Relaxed structures: amorphous SiO2/HfO2 with an oxide layer of 75% Gd and 25% La

Each slab has the added oxide between SiO2 below and HfO2 above. Learned potentials melted, quenched and relaxed it. DFT then relaxed only its middle, for up to 12 steps.

A slab (Gd6Hf24La2O108Si24), relaxed in r2SCAN:
164
Lattice="10.5 0 0 0 10.5 0 0 0 29" pbc="T T F"
O 6.974 1.133 5.032
O 4.211 0.313 5.213
O 9.504 0.503 5.222
O 8.792 3.213 5.222
O 1.548 0.157 5.256
Si 8.408 1.641 5.62
O 10.424 8.464 5.75
Si 5.689 0.572 5.883
Si 2.854 0.858 5.928
O 9.564 5.928 5.87
Si 0.152 10.073 5.915
O 3.076 2.492 6.003
O 7.142 5.053 6.149
Si 8.686 4.574 6.167
O 6.045 9.573 6.377
Si 9.586 7.378 6.647
O 8.088 7.968 6.746
O 4.683 4.481 6.765
O 5.433 1.809 6.919
Si 4.251 2.934 7.065
Si 5.97 5.375 7.212
O 8.391 1.663 7.255
O 5.741 6.997 7.291
Si 6.633 8.383 7.289
O 2.651 0.529 7.538
O 0.504 2.255 7.593
O 0.215 10.229 7.551
O 9.149 4.119 7.661
Si 9.465 2.589 8.057
Si 1.196 0.878 8.172
O 10.138 7.206 8.18
O 3.826 2.789 8.604
O 6.43 4.784 8.648
O 6.766 9.087 8.732
O 9.275 2.199 9.604
Si 0.052 6.839 9.697
O 1.122 1.024 9.786
O 0.972 5.516 9.989
Si 5.79 5.034 10.092
Si 3.995 2.861 10.207
O 4.558 6.043 10.216
Si 6.279 9.069 10.278
O 9.163 6.441 10.414
O 0.634 8.163 10.441
O 4.77 8.527 10.509
O 5.414 3.572 10.597
Si 10.399 1.708 10.693
O 2.767 3.736 10.701
O 6.322 0.039 10.887
O 4.167 1.52 11.075
O 6.952 5.501 11.134
O 7.316 8.159 11.146
Si 1.404 4.442 11.163
O 0.348 3.171 11.324
Si 4.22 7.224 11.333
Si 7.985 6.745 11.407
O 2.636 7.275 11.621
Si 5.392 0.83 11.942
O 9.904 0.777 11.864
Si 1.35 8.221 11.925
O 6.496 1.861 12.615
O 1.447 4.939 12.682
O 4.947 7.003 12.736
O 1.843 9.55 12.666
O 0.059 7.836 12.939
O 8.358 6.412 12.961
O 4.468 4.336 13.088
Gd 6.643 4.381 13.145
O 4.609 0.181 13.165
O 8.421 2.999 13.746
Gd 0.048 10.386 13.763
Gd 0.062 3.665 13.869
Si 9.485 7.12 13.979
Si 7.322 1.816 14.103
O 1.218 1.731 14.153
La 3.571 2.46 14.159
Hf 4.209 5.867 14.379
Gd 3.545 9.381 14.644
O 7.923 0.43 14.659
O 6.15 2.614 14.927
O 6.148 5.611 14.89
O 10.206 5.998 14.86
O 2.85 7.246 14.861
O 8.845 8.308 14.885
O 5.603 8.836 15.37
O 1.263 9.535 15.605
O 3.855 4.351 15.666
O 3.839 0.893 15.837
O 0.404 3.404 16.006
Hf 7.285 9.28 16.002
Gd 1.12 7.396 16.328
Gd 5.926 4.159 16.552
O 8.24 3.138 16.72
Si 9.728 3.689 17.027
La 1.327 0.913 17.095
O 6.678 0.27 17.278
O 9.529 0.14 17.702
Hf 4.689 0.862 17.667
O 9.817 5.155 17.748
O 2.77 7.091 17.708
O 7.175 8.191 17.849
O 3.185 9.944 17.795
O 3.212 2.184 18.133
O 10.024 7.873 18.133
O 6.144 2.538 18.196
Hf 8.095 1.534 18.277
O 10.078 2.681 18.312
O 6.865 5.285 18.27
Hf 8.443 6.548 18.594
O 4.424 4.886 19.296
Hf 3.112 6.443 19.424
Hf 9.82 9.418 19.368
O 1.132 10.307 19.44
O 1.665 4.985 19.521
O 4.93 10.369 19.516
Hf 6.507 9.107 19.613
Hf 3.075 3.36 19.706
Hf 6.421 3.911 19.732
Hf 2.929 9.464 19.703
O 8.002 10.463 19.68
Hf 10.329 4.104 19.779
O 8.116 2.689 20.015
O 8.725 5.296 20.091
O 4.649 7.824 20.084
O 1.747 7.819 20.171
O 8.262 7.924 20.156
O 1.274 2.617 20.275
O 4.862 2.637 20.313
O 3.078 3.837 21.814
O 6.589 3.835 21.817
O 10.085 3.837 21.817
O 3.081 9.085 21.809
O 6.589 9.085 21.811
O 10.084 9.086 21.81
O 3.08 1.308 22.009
O 6.586 1.307 22.006
O 10.082 1.309 22.011
O 3.084 6.557 22.009
O 6.582 6.555 22.005
O 10.081 6.556 22.009
Hf 1.331 2.424 22.3
Hf 4.832 2.422 22.293
Hf 8.334 2.426 22.298
Hf 1.331 7.671 22.291
Hf 4.833 7.672 22.294
Hf 8.333 7.673 22.292
Hf 3.081 5.085 23.401
Hf 6.582 5.088 23.4
Hf 10.082 5.086 23.403
Hf 3.081 10.333 23.396
Hf 6.584 10.336 23.396
Hf 10.082 10.333 23.397
O 1.331 0.979 23.826
O 4.833 0.981 23.818
O 8.332 0.983 23.825
O 1.334 3.79 23.776
O 4.829 3.79 23.765
O 8.337 3.791 23.775
O 1.331 6.233 23.824
O 4.834 6.233 23.826
O 8.328 6.234 23.823
O 1.335 9.036 23.766
O 4.833 9.04 23.764
O 8.335 9.04 23.767

A slab (Gd6Hf24La2O108Si24), relaxed in r2SCAN:
164
Lattice="10.5 0 0 0 10.5 0 0 0 29" pbc="T T F"
O 3.003 5.303 5.042
O 2.218 7.992 5.075
O 0.328 6.162 5.275
O 0.389 10.054 5.312
O 3.007 0.001 5.605
O 3.948 2.685 5.595
Si 1.937 6.441 5.58
O 8.006 0.011 5.733
O 5.602 4.932 5.822
O 9.13 8.247 5.801
Si 1.809 9.397 5.837
Si 4.059 4.326 5.888
O 8.254 5.712 6.039
Si 9.46 9.825 6.096
Si 9.542 6.713 6.153
Si 3.913 1.186 6.314
O 5.473 0.71 6.47
Si 6.841 5.403 6.819
Si 6.946 0.243 6.976
O 2.064 6.485 7.205
O 3.537 4.511 7.368
O 1.465 8.93 7.4
O 6.519 6.773 7.642
O 9.767 10.467 7.586
O 10.076 6.903 7.679
O 3.166 1.264 7.76
O 6.835 9.361 7.846
O 7.665 1.368 7.927
O 7.048 4.171 7.874
Si 1.074 7.456 8.04
O 1.187 4.494 8.234
Si 2.603 5.263 8.372
Si 9.141 1.09 8.602
Si 6.793 7.977 8.701
O 10.055 2.446 8.838
O 4.89 2.841 8.954
Si 3.534 1.966 9.22
Si 6.297 3.646 9.259
Si 0.718 3.462 9.415
O 3.547 5.795 9.504
O 1.388 6.975 9.518
O 8.075 7.897 9.605
O 2.153 2.719 9.688
O 5.47 7.664 9.698
O 5.932 5.005 10.021
O 8.757 0.541 10.054
O 7.249 2.728 10.184
Si 4.941 6.234 10.322
O 3.858 0.973 10.438
O 0.394 4.588 10.568
Si 0.678 6.224 10.911
Si 7.666 1.343 10.972
O 9.896 7.115 11.038
O 6.315 0.467 11.237
Si 8.369 7.632 11.24
Si 4.787 0.866 11.786
O 4.464 6.285 11.83
O 7.495 6.453 11.86
O 8.233 8.989 12.058
O 1.597 6.407 12.173
O 8.418 1.674 12.326
O 5.054 2.295 12.523
O 4.31 10.119 12.67
Si 4.151 5.671 13.331
La 2.087 8.898 13.337
Gd 6.447 9.267 13.315
O 9.368 3.924 13.445
O 1.059 0.366 13.479
O 5.529 4.734 13.616
Si 8.637 2.521 13.69
O 3.048 4.559 13.676
Si 5.516 3.077 13.918
Gd 7.786 5.688 13.93
Gd 0.854 4.917 13.961
O 9.871 6.613 14.143
O 3.73 7.052 14.092
O 7.138 2.917 14.202
O 6.522 7.437 14.409
Si 0.624 1.283 14.75
O 9.436 1.555 14.732
O 1.27 2.772 14.812
O 4.713 2.546 15.156
O 6.703 10.03 15.271
O 1.526 8.159 15.409
Hf 10.118 7.402 15.935
O 0.944 0.435 16.075
Gd 3.046 3.534 16.072
O 1.404 5.587 16.09
Hf 3.271 7.135 16.122
O 8.788 8.781 16.107
O 8.235 6.145 16.193
Hf 6.705 8.203 16.257
O 4.427 5.491 16.374
O 4.6 8.558 16.411
La 8.349 0.477 17.117
O 2.953 1.771 17.803
Gd 4.723 0.1 17.947
O 6.377 1.631 17.916
O 10.17 1.849 17.939
O 6.739 9.447 17.921
O 6.4 6.94 18.021
O 9.945 6.997 17.978
Hf 1.245 0.516 18.054
O 3.1 6.884 18.15
O 3.071 4.302 18.169
Hf 8.16 5.704 18.158
O 6.681 4.383 18.437
Hf 4.817 5.441 18.474
Gd 1.16 5.515 18.474
O 2.616 9.612 18.501
O 10.342 9.67 18.463
O 9.566 4.415 18.647
Hf 6.353 2.67 19.581
Hf 3.024 2.853 19.636
Hf 10.093 2.779 19.67
Hf 3.162 8.15 19.701
Hf 9.815 8.234 19.675
Hf 6.578 8.295 19.654
O 4.847 9.28 19.75
O 4.734 3.991 19.899
O 1.283 1.404 20.033
O 1.291 3.931 19.962
O 8.226 6.734 19.987
O 4.687 1.493 20.061
O 8.233 1.973 20.087
O 4.761 6.748 20.101
O 1.234 7.18 20.079
O 8.218 9.303 20.057
O 2.993 2.723 21.772
O 6.49 2.724 21.768
O 9.991 2.725 21.769
O 2.993 7.971 21.755
O 6.497 7.974 21.754
O 10 7.971 21.753
O 6.495 5.444 21.947
O 2.995 0.196 21.959
O 6.494 0.198 21.963
O 9.996 0.198 21.957
O 2.997 5.441 21.955
O 9.995 5.444 21.953
Hf 1.246 6.559 22.235
Hf 4.745 6.56 22.234
Hf 8.245 6.562 22.233
Hf 1.245 1.312 22.251
Hf 4.744 1.313 22.255
Hf 8.245 1.313 22.252
Hf 6.494 3.98 23.348
Hf 2.994 9.22 23.343
Hf 6.495 9.222 23.345
Hf 9.997 9.22 23.34
Hf 2.995 3.976 23.353
Hf 9.993 3.977 23.351
O 1.24 2.678 23.726
O 4.746 2.681 23.729
O 8.243 2.683 23.724
O 1.245 7.923 23.711
O 4.748 7.928 23.706
O 8.248 7.929 23.706
O 1.245 5.121 23.769
O 4.746 5.125 23.769
O 8.242 5.127 23.767
O 1.245 10.365 23.773
O 4.742 10.368 23.778
O 8.248 10.369 23.773

A slab (Gd6Hf24La2O108Si24), relaxed in r2SCAN:
164
Lattice="10.5 0 0 0 10.5 0 0 0 29" pbc="T T F"
O 2.867 2.865 5.346
O 5.545 3.432 5.312
O 0.218 3.483 5.307
O 0.972 0.906 5.444
O 7.656 1.917 5.381
O 0.403 8.743 5.501
O 8.999 10.304 5.501
O 10.279 6.094 5.618
O 8.203 4.44 5.717
Si 1.363 2.436 5.834
Si 7.058 3.302 5.929
O 2.228 7.192 6.03
Si 0.024 10.211 6.022
Si 9.795 4.607 6.068
Si 7.805 0.562 6.246
Si 4.264 2.882 6.192
Si 0.621 7.326 6.241
O 6.435 10.212 6.242
O 4.045 9.175 6.491
O 4.459 1.349 6.72
Si 3.308 7.849 7.039
Si 5.028 10.358 7.024
O 4.31 6.599 7.329
O 4.238 3.925 7.449
O 1.403 2.57 7.456
O 6.815 3.069 7.5
O 10.083 4.404 7.679
O 0.079 10.281 7.66
O 8.265 0.832 7.791
O 0.199 7.421 7.826
O 2.075 5.135 7.861
Si 3.682 5.298 8.083
Si 1.043 3.939 8.256
O 2.537 8.238 8.428
O 5.268 10.115 8.603
Si 9.358 0.05 8.712
Si 1.207 7.523 9.107
Si 6.796 2.905 9.151
O 10.107 1.213 9.577
O 4.131 5.504 9.62
O 5.229 7.823 9.639
O 8.047 3.795 9.7
O 8.795 9.408 9.665
Gd 1.892 0.348 9.77
O 5.386 3.302 9.848
O 7.138 1.491 9.929
O 0.793 3.846 9.861
Si 4.964 9.348 10.022
O 0.626 8.645 10.084
O 3.089 2.044 10.165
O 1.442 6.314 10.154
O 6.763 5.923 10.347
Si 5.223 6.432 10.448
O 9.474 5.73 10.518
O 3.501 9.703 10.505
Si 8.017 5.046 10.777
Si 0.489 5.184 10.859
Si 9.769 9.029 10.945
Si 4.307 2.71 10.98
O 6.14 9.809 11.073
Si 6.576 0.849 11.337
O 0.158 10.368 11.518
La 9.541 2.38 11.596
O 5.263 1.665 11.804
O 4.863 6.642 11.965
O 8.939 8.239 11.995
O 3.714 3.686 12.132
O 7.985 4.341 12.242
O 0.525 4.61 12.339
O 7.798 0.872 12.392
Si 0.821 0.018 13.007
O 2.444 10.406 13.03
O 0.41 1.555 13.305
Si 3.624 4.261 13.67
La 7.614 9.158 13.737
O 2.86 5.706 13.76
O 0.059 9.389 13.801
O 4.961 9.322 13.893
Gd 4.631 7.057 13.982
O 5.154 4.589 14.166
Si 3.454 9.799 14.222
Gd 7.304 4.824 14.42
O 6.991 6.974 14.569
O 2.698 3.423 14.73
O 2.701 8.382 14.682
Gd 0.877 5.286 14.796
O 10.293 7.141 15.134
O 9.771 3.737 15.226
Gd 0.976 2.095 15.396
O 3.242 0.324 15.463
Hf 0.797 8.78 15.577
O 8.095 9.514 15.917
O 0.222 0.158 15.973
Gd 8.525 7.18 16.635
O 7.46 5.056 16.662
O 2.262 5.535 16.995
O 7.777 1.916 17.108
Hf 9.037 0.222 17.247
O 2.394 2.094 17.226
O 4.792 5.528 17.231
O 2.205 8.733 17.197
O 4.881 2.011 17.326
O 10.245 2.114 17.313
O 10.061 5.473 17.26
O 10.075 8.723 17.345
O 4.748 8.91 17.284
Hf 8.923 3.733 17.401
Hf 3.627 0.313 17.473
Hf 3.579 3.779 17.593
Hf 3.502 7.18 17.681
O 7.205 7.263 18.413
Hf 6.376 1.885 18.648
O 7.386 10.455 18.594
Hf 6.243 5.431 18.657
Hf 1.042 1.988 18.823
Hf 0.853 5.52 18.77
Hf 0.895 8.87 18.833
Hf 6.108 8.928 18.799
O 2.149 0.196 18.852
O 7.366 3.728 18.859
O 2.134 3.815 18.968
O 10.122 0.207 19.13
O 2.169 7.142 19.103
O 4.902 0.219 19.188
O 4.832 3.799 19.181
O 10.091 3.751 19.208
O 4.824 7.176 19.249
O 10.182 7.19 19.325
O 0.767 1.968 20.864
O 6.016 1.967 20.862
O 0.769 5.469 20.865
O 6.019 5.47 20.864
O 0.768 8.968 20.864
O 6.018 8.968 20.865
O 3.489 1.966 21.059
O 8.74 1.966 21.058
O 3.489 5.465 21.059
O 8.74 5.465 21.06
O 3.49 8.964 21.06
O 8.739 8.965 21.06
Hf 4.603 0.215 21.347
Hf 9.853 0.215 21.346
Hf 4.603 3.715 21.347
Hf 9.855 3.715 21.348
Hf 4.604 7.215 21.349
Hf 9.854 7.216 21.348
Hf 2.018 1.964 22.448
Hf 7.267 1.964 22.448
Hf 7.268 5.463 22.449
Hf 2.018 8.962 22.449
Hf 7.268 8.963 22.448
Hf 2.018 5.463 22.45
O 0.722 0.217 22.821
O 5.971 0.219 22.82
O 0.721 3.717 22.822
O 5.972 3.718 22.82
O 0.721 7.219 22.824
O 5.971 7.218 22.823
O 3.163 0.213 22.87
O 8.413 0.213 22.87
O 3.164 3.714 22.873
O 8.414 3.713 22.872
O 3.162 7.211 22.872
O 8.412 7.213 22.872

A slab (Gd6Hf24La2O108Si24), relaxed in r2SCAN:
164
Lattice="10.5 0 0 0 10.5 0 0 0 29" pbc="T T F"
O 1.528 5.65 5.262
O 10.086 7.745 5.361
O 7.409 8.107 5.45
O 4.692 8.739 5.403
O 2.846 0.21 5.511
O 0.362 1.265 5.537
O 2.357 2.89 5.463
O 3.949 4.829 5.887
Si 0.961 7.053 5.943
O 2.122 8.178 5.882
O 8.904 10.155 5.931
Si 1.901 1.433 6.025
Si 2.369 4.428 6.017
Si 8.849 8.543 6.082
Si 3.306 9.261 6.109
O 8.444 2.309 6.162
O 6.804 4.389 6.175
Si 5.981 8.136 6.213
Si 9.491 1.085 6.383
Si 5.364 5.053 6.657
O 5.612 6.641 6.696
Si 8.04 3.655 6.986
O 9.398 4.539 7.238
O 1.598 4.3 7.472
O 0.579 6.617 7.461
O 6.166 9.104 7.521
O 1.927 1.31 7.658
O 8.875 8.168 7.657
O 3.611 9.394 7.709
O 9.86 1.13 7.97
Si 0.256 5.11 7.976
O 5.057 4.369 8.087
O 7.438 3.297 8.463
Si 4.966 9.235 8.6
Si 0.757 1.27 8.774
O 5.128 0.357 8.905
Si 6.118 3.862 9.253
Si 8.671 8.301 9.277
O 0.34 5.139 9.577
O 1.284 10.474 9.653
O 7.236 8.724 9.846
O 0.64 2.46 9.859
O 9.04 6.868 9.94
O 9.608 9.374 10.02
O 5.497 2.634 10.113
O 1.061 7.711 10.064
O 4.82 8.573 10.063
Si 5.063 1.107 10.293
O 6.513 4.969 10.388
Si 0.047 6.486 10.421
Si 0.656 9.246 10.483
Si 6.131 9.041 10.981
O 3.653 0.999 11.073
O 6.144 0.24 11.219
Si 0.17 2.254 11.409
O 9.477 1.233 11.574
O 4.513 4.814 11.971
Si 6.168 4.887 12.011
O 0.11 6.198 12.006
O 10.217 3.647 12.119
O 0.949 9.28 12.06
O 1.44 1.77 12.322
O 6.207 8.429 12.395
Si 2.934 1.198 12.499
Gd 7.664 1.536 12.638
O 6.761 3.534 12.685
O 2.04 4.594 12.846
Si 0.442 4.882 12.897
O 6.79 5.985 13.047
Si 3.564 4.158 13.096
O 3.748 2.467 13.212
O 2.856 10.363 13.417
Si 1.453 9.41 13.615
Gd 7.389 8.404 14.209
O 7.483 0.119 14.253
O 10.31 5.021 14.371
O 1.694 7.983 14.386
O 4.152 4.538 14.533
O 0.4 10.229 14.46
O 8.457 2.671 14.568
Gd 7.781 4.775 14.623
La 0.295 1.862 15.225
O 8.893 7.074 15.268
La 3.917 6.823 15.393
Hf 4.346 2.637 15.552
O 5.823 8.174 15.62
O 5.408 1 15.688
O 2.376 2.672 15.708
Hf 0.351 6.771 15.747
Hf 7.409 1.482 15.891
O 6.155 3.688 15.878
O 2.025 5.775 15.932
O 9.178 0.765 16.236
O 0.636 8.11 17.324
Gd 5.409 9.52 17.37
O 4.19 2.926 17.538
Gd 2.156 4.165 17.524
O 10.474 5.609 17.515
O 3.564 8.081 17.463
O 7.264 0.161 17.628
O 0.183 2.965 17.559
O 4.29 5.525 17.552
Gd 9.335 9.622 17.643
O 0.71 0.291 17.733
O 3.643 0.259 17.748
O 7.627 2.771 17.661
O 7.513 5.389 17.746
Hf 5.818 4.144 17.985
Hf 9.151 4.079 18.238
Hf 2.158 9.445 18.168
O 5.802 7.851 18.897
O 9.043 7.826 19.021
Hf 3.912 6.781 19.115
Hf 3.957 1.582 19.248
Hf 0.401 6.811 19.178
Hf 7.402 1.411 19.285
Hf 0.478 1.629 19.252
O 2.212 2.656 19.293
Hf 7.392 6.74 19.285
O 5.762 2.724 19.426
O 2.145 5.513 19.464
O 2.088 7.986 19.539
O 9.186 0.194 19.619
O 5.64 0.224 19.694
O 9.197 2.706 19.659
O 5.675 5.417 19.701
O 2.172 0.179 19.792
O 9.243 5.416 19.762
O 0.423 1.343 21.338
O 3.924 1.342 21.34
O 7.427 1.345 21.339
O 0.426 6.591 21.337
O 3.925 6.592 21.335
O 7.425 6.594 21.337
O 0.429 4.066 21.534
O 3.927 4.065 21.534
O 7.427 4.067 21.533
O 0.431 9.317 21.535
O 3.928 9.315 21.535
O 7.427 9.317 21.534
Hf 2.178 5.18 21.821
Hf 5.677 5.181 21.821
Hf 9.178 5.18 21.82
Hf 2.18 10.431 21.825
Hf 5.678 10.431 21.824
Hf 9.179 10.43 21.822
Hf 0.428 2.594 22.922
Hf 3.928 2.595 22.924
Hf 7.428 2.595 22.922
Hf 0.429 7.844 22.922
Hf 3.927 7.843 22.922
Hf 7.426 7.845 22.921
O 2.175 1.302 23.294
O 5.677 1.302 23.294
O 9.178 1.298 23.294
O 5.678 3.743 23.348
O 9.178 3.74 23.345
O 9.176 6.549 23.292
O 2.179 6.552 23.291
O 5.676 6.551 23.292
O 5.677 8.992 23.35
O 9.178 8.989 23.345
O 2.178 3.743 23.351
O 2.178 8.992 23.353

A slab (Gd6Hf24La2O108Si24), relaxed in r2SCAN:
164
Lattice="10.5 0 0 0 10.5 0 0 0 29" pbc="T T F"
O 2.196 9.582 5.124
O 3.457 1.497 5.263
O 4.907 9.695 5.282
O 2.229 6.995 5.409
O 3.56 4.339 5.506
O 10.252 8.343 5.639
Si 3.481 10.419 5.694
Si 1.383 8.343 5.843
O 7.583 8.795 5.894
Si 3.714 2.834 6.193
Si 2.72 5.62 6.173
O 10.402 2.577 6.404
Si 6.082 9.27 6.359
O 9.355 0.16 6.479
O 1.267 4.969 6.493
Si 9.071 9.065 6.55
O 5.261 2.635 6.713
O 6.335 0.138 7.174
Si 0.986 3.529 7.167
O 5.471 8.047 7.223
Si 9.438 1.567 7.26
O 2.467 2.821 7.29
O 3.37 10.364 7.334
O 7.912 2.169 7.412
O 3.667 6.087 7.419
O 1.453 8.596 7.449
Si 6.341 1.71 7.529
O 9.073 8.654 8.138
Si 4.519 7.212 8.231
Si 2.511 9.425 8.352
O 0.241 3.894 8.541
O 10.253 1.353 8.653
O 9.43 6.233 8.879
O 3.45 8.221 8.942
O 6.102 2.153 9.068
Si 9.672 4.723 9.486
O 5.373 6.632 9.466
Si 9.114 7.724 9.455
O 1.804 10.226 9.539
O 8.268 3.859 9.657
Si 0.759 0.958 9.846
Si 7.298 2.609 10.08
O 7.614 7.871 10.085
O 8.191 1.259 10.273
O 1.588 2.215 10.336
O 10.238 8.117 10.509
Si 6.256 7.26 10.689
O 10.247 4.902 10.997
O 10.466 0.358 11.135
O 4.012 2.612 11.139
O 6.545 2.758 11.507
Si 9.003 0.891 11.604
Si 2.473 2.687 11.631
O 5.411 8.329 11.564
O 6.657 6.057 11.684
O 2.121 4.263 11.799
O 5.21 0.359 11.853
Si 5.197 1.989 12.024
La 1.393 8.482 11.967
Si 0.744 4.944 12.274
O 8.285 10.153 12.356
O 9.157 2.229 12.482
Si 4.937 9.457 12.652
O 1.026 6.372 12.932
O 2.282 1.861 12.976
O 8.308 4.76 13.143
Si 7.404 6.074 13.106
O 3.396 9.163 13.126
O 8.132 7.595 13.279
Si 8.803 9.095 13.471
O 5.128 2.228 13.612
Si 9.088 3.405 13.617
O 0.122 4.072 13.579
O 10.406 9.03 13.628
O 5.722 9.467 14.091
O 6.418 6.081 14.373
O 3.119 4.632 14.741
O 8.338 9.749 14.905
Gd 3.166 2.295 14.961
O 8.511 2.771 14.95
La 6.688 1.244 15.091
Gd 1.178 5.258 15.431
Gd 6.894 8.002 15.505
Gd 3.485 9.186 15.626
Gd 4.894 5.141 15.726
Gd 10.461 9.267 15.992
O 1.806 0.296 16.142
O 5.203 3.024 16.136
O 1.374 3.102 16.055
O 1.626 7.619 16.089
O 4.873 7.444 16.21
O 8.894 7.425 16.192
O 4.588 0.548 16.295
Hf 1.3 1.794 17.527
O 10.022 0.469 17.639
O 6.994 0.677 17.662
O 3.409 5.726 17.714
O 0.151 5.751 17.66
O 6.746 5.944 17.776
Hf 5.172 1.969 17.893
O 6.861 8.419 17.864
O 3.221 2.623 17.995
O 10.206 3.004 18.03
O 6.956 3.146 18.006
O 3.353 8.503 17.977
Hf 8.62 7.1 18.128
O 10.424 8.347 18.078
Hf 1.671 7.111 18.18
Hf 5.068 7.125 18.283
Hf 8.551 1.895 18.371
O 1.642 0.386 19.168
O 4.971 0.367 19.245
Hf 6.824 9.809 19.335
Hf 3.301 4.315 19.376
Hf 10.468 4.492 19.386
Hf 6.835 4.559 19.413
Hf 10.331 9.815 19.434
O 8.678 5.59 19.459
Hf 3.288 9.788 19.492
O 5.044 5.628 19.646
O 1.701 5.67 19.635
O 8.554 0.426 19.747
O 5.091 3.127 19.777
O 8.565 8.413 19.799
O 1.57 3.182 19.892
O 1.618 8.415 19.895
O 5.144 8.423 19.876
O 8.568 3.151 19.957
O 3.342 4.31 21.523
O 6.844 4.312 21.521
O 10.343 4.311 21.521
O 3.339 9.558 21.503
O 6.841 9.559 21.505
O 10.343 9.559 21.503
O 3.347 1.786 21.712
O 6.846 1.788 21.713
O 10.344 1.788 21.712
O 3.344 7.034 21.706
O 6.844 7.033 21.705
O 10.343 7.033 21.704
Hf 1.596 2.902 22.008
Hf 5.095 2.902 22.008
Hf 8.594 2.904 22.008
Hf 8.594 8.149 21.988
Hf 1.594 8.151 21.988
Hf 5.094 8.15 21.988
Hf 3.345 0.312 23.091
Hf 6.846 0.313 23.092
Hf 10.345 0.313 23.091
Hf 3.343 5.57 23.102
Hf 6.843 5.57 23.102
Hf 10.344 5.569 23.101
O 1.595 1.463 23.527
O 5.097 1.462 23.53
O 8.595 1.462 23.529
O 1.592 4.278 23.476
O 5.094 4.278 23.476
O 8.592 4.278 23.477
O 1.593 6.719 23.521
O 5.093 6.72 23.523
O 8.593 6.719 23.523
O 1.595 9.525 23.456
O 5.093 9.524 23.455
O 8.597 9.523 23.456

A slab (Gd6Hf24La2O108Si24), relaxed in r2SCAN:
164
Lattice="10.5 0 0 0 10.5 0 0 0 29" pbc="T T F"
O 2.8 1.732 5.103
O 3.78 4.45 5.196
O 2.109 9.531 5.336
O 5.702 6.305 5.451
O 2.849 6.98 5.528
Si 4.111 5.93 5.847
Si 3.501 2.99 5.886
O 8.087 7.658 5.922
Si 2.239 0.499 6.034
O 0.204 7.961 6.234
Si 1.842 8.138 6.177
O 8.111 5.045 6.324
Si 7.133 6.383 6.324
O 4.866 2.257 6.376
O 9.102 10.183 6.439
O 0.777 1.049 6.461
O 8.94 2.442 6.749
Si 9.228 8.556 6.691
Si 9.775 1.052 7.048
O 2.535 3.349 7.15
O 3.264 0.193 7.315
Si 8.142 3.76 7.349
O 4.159 5.885 7.471
O 6.579 3.515 7.627
O 2.259 8.384 7.746
Si 5.511 2.351 7.85
O 6.653 6.576 7.866
O 4.837 8.443 7.88
Si 3.508 9.333 8.209
Si 5.133 6.892 8.314
O 8.918 8.432 8.282
O 6.283 1.079 8.496
O 9.939 0.973 8.668
Si 2.794 3.078 8.719
O 4.367 2.756 8.919
O 8.663 4.085 8.86
O 1.706 2.058 9.271
O 2.733 4.458 9.641
O 3.614 9.684 9.736
O 4.762 6.303 9.807
Si 8.469 8.598 9.807
Si 0.271 1.72 9.943
O 7.67 9.982 9.927
Si 6.758 0.768 10.006
O 7.388 7.432 10.222
Si 8.442 3.421 10.291
O 7.592 2.054 10.521
O 9.994 3.054 10.527
Si 3.678 5.345 10.63
O 5.519 0.514 10.996
O 9.581 8.642 11
O 7.545 4.481 11.124
Si 4.417 9.805 11.144
O 0.561 1.069 11.402
O 5.278 8.449 11.486
O 4.66 4.143 11.566
Si 6.617 7.568 11.642
O 2.939 6.158 11.764
Si 6.249 4.543 12.108
O 3.306 10.058 12.193
O 6.087 6.163 12.338
O 2.072 3.091 12.438
Si 9.084 8.974 12.571
O 7.677 8.121 12.702
Si 0.817 1.981 12.799
O 8.734 10.489 12.912
Si 3.532 3.36 13.108
O 10.053 2.869 13.377
O 6.564 3.686 13.399
La 1.087 6.504 13.405
O 10.122 8.369 13.642
O 4.196 2.091 13.801
Gd 8.015 1.756 13.891
O 1.318 1.02 13.959
O 3.696 4.663 14.013
Gd 4.378 6.971 13.97
O 2.507 7.882 14.222
Gd 3.223 10.463 14.219
O 5.242 8.921 14.415
O 0.65 5.556 15.422
O 6.867 0.704 15.491
O 9.342 1.227 15.648
Gd 10.085 3.647 15.684
La 5.56 3.957 15.684
Gd 9.969 9.595 15.674
O 7.894 3.284 15.856
O 5.008 6.171 15.927
O 7.987 8.309 15.927
Hf 6.257 9.381 15.998
O 1.68 9.798 15.989
O 4.264 10.205 16.448
Si 2.908 9.422 16.912
Hf 7.951 1.596 17.178
O 5.929 2.565 17.545
Hf 8.149 6.959 17.533
O 3.067 7.905 17.451
O 9.971 8.003 17.484
O 10.41 2.806 17.643
O 6.148 8 17.65
O 9.489 5.339 17.717
Gd 1.091 6.344 17.653
O 3.093 5.14 17.84
O 6.505 0.075 17.929
O 9.826 0.142 17.933
O 2.854 2.271 17.923
O 6.499 5.328 17.889
Hf 4.722 6.416 18.033
O 2.696 10.294 18.288
Hf 4.607 1.214 18.351
Hf 1.057 1.296 18.456
O 8.114 2.685 18.928
Hf 9.8 3.965 19.345
O 8.13 7.832 19.283
Hf 2.883 3.818 19.397
Hf 6.446 3.879 19.38
Hf 6.451 9.141 19.444
Hf 9.843 9.133 19.358
O 1.126 7.861 19.454
O 4.576 7.777 19.602
Hf 2.84 8.754 19.632
O 4.655 2.621 19.724
O 1.078 5.094 19.669
O 1.098 2.621 19.85
O 4.676 5.129 19.813
O 4.704 10.355 19.874
O 8.106 4.979 19.987
O 8.118 10.224 19.974
O 0.966 10.388 19.96
O 2.86 3.952 21.54
O 6.36 3.951 21.542
O 9.859 3.953 21.544
O 2.86 9.201 21.541
O 6.359 9.202 21.541
O 9.858 9.203 21.54
O 2.86 1.228 21.736
O 6.36 1.229 21.738
O 9.86 1.229 21.738
O 2.86 6.479 21.738
O 6.361 6.478 21.738
O 9.861 6.481 21.734
Hf 1.109 0.117 22.023
Hf 4.61 0.116 22.025
Hf 8.109 0.117 22.025
Hf 1.109 5.367 22.026
Hf 4.61 5.366 22.026
Hf 8.11 5.366 22.025
Hf 2.86 2.702 23.124
Hf 6.36 2.704 23.126
Hf 9.86 2.702 23.126
Hf 2.86 7.952 23.125
Hf 6.361 7.951 23.125
Hf 9.86 7.951 23.124
O 1.109 1.556 23.548
O 4.61 1.556 23.55
O 1.113 3.997 23.498
O 4.606 3.997 23.499
O 8.107 3.998 23.5
O 1.108 9.247 23.496
O 4.609 9.246 23.498
O 8.108 9.247 23.498
O 8.11 1.558 23.55
O 1.109 6.806 23.55
O 4.611 6.806 23.55
O 8.112 6.806 23.55
